Relaxed structures from a DFT study of interstitial O in In2O3 (Ia-3)

They can include metastable forms, forms that only their symmetry keeps from distorting, and reference structures, such as a clean host or a free molecule. Many lattices were held, and may come from another functional. Learned potentials proposed many of the starting structures, and made any amorphous part.

A supercell with the defect (64 In and 97 O atoms, charge -1, net moment 1 μB), relaxed in HSE06:
161
Lattice="0 -10.157 -10.157 0 -10.157 10.157 -10.157 0 10.157" pbc="T T T"
In -2.198 -10.146 -7.617
O -0.975 -11.567 -6.414
O -1.424 -8.802 -6.055
In -2.545 -12.348 -5.078
In -0.018 -10.144 -5.068
In -0.006 -5.078 -5.071
O -1.426 -13.892 -4.109
O -3.643 -8.797 -4.12
O -4.118 -11.59 -3.744
O -1.354 -11.13 -3.652
O -0.986 -6.489 -3.707
In -0.006 -12.696 -2.882
In -2.187 -15.244 -2.533
In -2.913 -10.187 -2.529
In -2.263 -5.091 -2.546
In -5.079 -12.716 -2.192
In -0.011 -7.619 -2.178
O -3.735 -14.295 -1.428
O -6.454 -11.177 -1.429
O -1.381 -9.197 -1.414
O -4.239 -8.95 -1.387
O -3.399 -6.531 -1.419
O -0.964 -13.823 -1.345
O -0.978 -3.679 -1.346
O -1.403 -16.581 -0.967
O -3.667 -11.572 -0.96
O -1.251 -6.466 -0.835
In -4.918 -5.173 -0.094
In -2.534 -13.065 0
In -7.634 -12.361 -0.013
In -5.111 -10.213 0.017
In -0.017 -10.157 0.004
In -2.613 -7.974 -0.027
In -2.538 -2.848 -0.009
O -3.652 -16.577 0.936
O -1.419 -11.516 0.971
O -6.514 -8.827 0.997
O -1.42 -1.325 0.974
O -3.618 -6.45 1.155
O -0.967 -18.883 1.342
O -4.114 -13.82 1.332
O -6.075 -11.601 1.347
O -4.086 -3.669 1.32
O -1.337 -14.277 1.417
O -8.822 -11.126 1.422
O -3.754 -9.211 1.411
O -0.979 -8.752 1.354
O -6.389 -6.051 1.392
O -1.33 -4.076 1.441
In -5.079 -7.615 2.23
In -0.003 -2.527 2.208
In -2.889 -15.236 2.522
In -7.287 -10.154 2.545
In -2.195 -10.152 2.532
In -2.867 -5.064 2.57
In -5.072 -12.685 2.873
In -10.152 -7.611 2.883
In -0.005 -7.623 2.882
In -5.073 -2.552 2.86
O -1.338 -16.198 3.65
O -6.435 -14.244 3.631
O -4.118 -16.65 3.66
O -9.189 -13.81 3.743
O -0.971 -11.576 3.732
O -3.739 -11.11 3.654
O -8.823 -9.186 3.668
O -1.333 -6.046 3.675
O -6.416 -4.112 3.655
O -3.738 -0.968 3.652
O -6.061 -8.734 3.751
O -4.122 -6.509 3.809
O -3.66 -13.867 4.07
O -6.505 -11.492 4.105
O -1.423 -8.811 4.119
O -8.733 -6.42 4.11
O -3.661 -3.728 4.109
In -2.551 -17.407 5.047
In -5.117 -15.22 5.016
In -5.081 -20.305 5.081
In -10.151 -15.239 5.089
In -7.629 -13.027 5.079
In -2.544 -12.35 5.074
In -5.083 -10.152 5.08
In 0 -10.157 5.079
In -7.626 -7.96 5.089
In -2.54 -7.273 5.091
In -5.077 -5.08 5.093
In -7.62 -2.886 5.072
O -1.422 -13.884 6.038
O -8.748 -11.49 6.049
O -6.493 -16.573 6.051
O -3.662 -8.812 6.055
O -6.507 -6.424 6.056
O -3.743 -16.116 6.291
O -6.072 -13.787 6.397
O -4.114 -11.563 6.413
O -9.199 -8.729 6.43
O -0.966 -6.503 6.43
O -6.052 -3.663 6.42
O -6.416 -19.34 6.49
O -8.821 -14.261 6.507
O -1.349 -11.123 6.497
O -6.433 -9.187 6.507
O -3.733 -6.049 6.523
O -8.813 -4.109 6.496
In -4.981 -17.735 7.294
In -0.016 -12.706 7.271
In -5.08 -7.614 7.274
In -7.261 -15.229 7.616
In -7.977 -10.154 7.625
In -2.883 -10.146 7.618
In -7.276 -5.083 7.617
In -5.104 -12.662 7.948
In -10.14 -17.774 7.965
O -8.806 -16.207 8.735
O -3.729 -14.091 8.683
O -6.433 -11.117 8.738
O -1.336 -9.178 8.732
O -8.791 -6.042 8.744
O -6.07 -16.674 8.795
O -9.19 -11.582 8.816
O -4.107 -8.713 8.813
O -6.053 -6.511 8.813
O -9.208 -1.424 8.811
O -8.723 -18.975 9.188
O -6.477 -13.912 9.181
O -3.649 -11.432 9.197
O -8.749 -8.817 9.192
O -6.506 -3.753 9.187
In -2.535 -7.96 10.148
In -5.08 -5.089 10.148
In -10.154 -20.307 10.154
In -7.595 -17.432 10.158
In -10.141 -15.241 10.155
In -7.603 -12.376 10.151
In -5.078 -10.143 10.154
In -7.625 -7.271 10.156
In -10.124 -5.04 10.18
O -8.732 -13.897 11.127
O -6.507 -8.817 11.118
O -8.721 -3.726 11.146
O -9.17 -16.66 11.502
O -6.045 -11.578 11.495
O -9.169 -6.497 11.522
O -8.808 -11.136 11.572
O -3.732 -9.18 11.576
O -6.423 -6.05 11.573
In -5.084 -7.623 12.328
In -10.153 -12.699 12.351
In -7.933 -15.244 12.68
In -7.275 -10.163 12.697
In -7.963 -5.088 12.705
O -8.812 -9.187 13.818
O -9.18 -13.822 13.885
O -6.05 -8.74 13.879
O -6.496 -11.509 14.258
O -8.731 -6.425 14.278
In -7.602 -7.963 15.249
O -8.74 -11.506 16.204
O -9.186 -8.74 16.581
In -7.95 -10.159 17.765
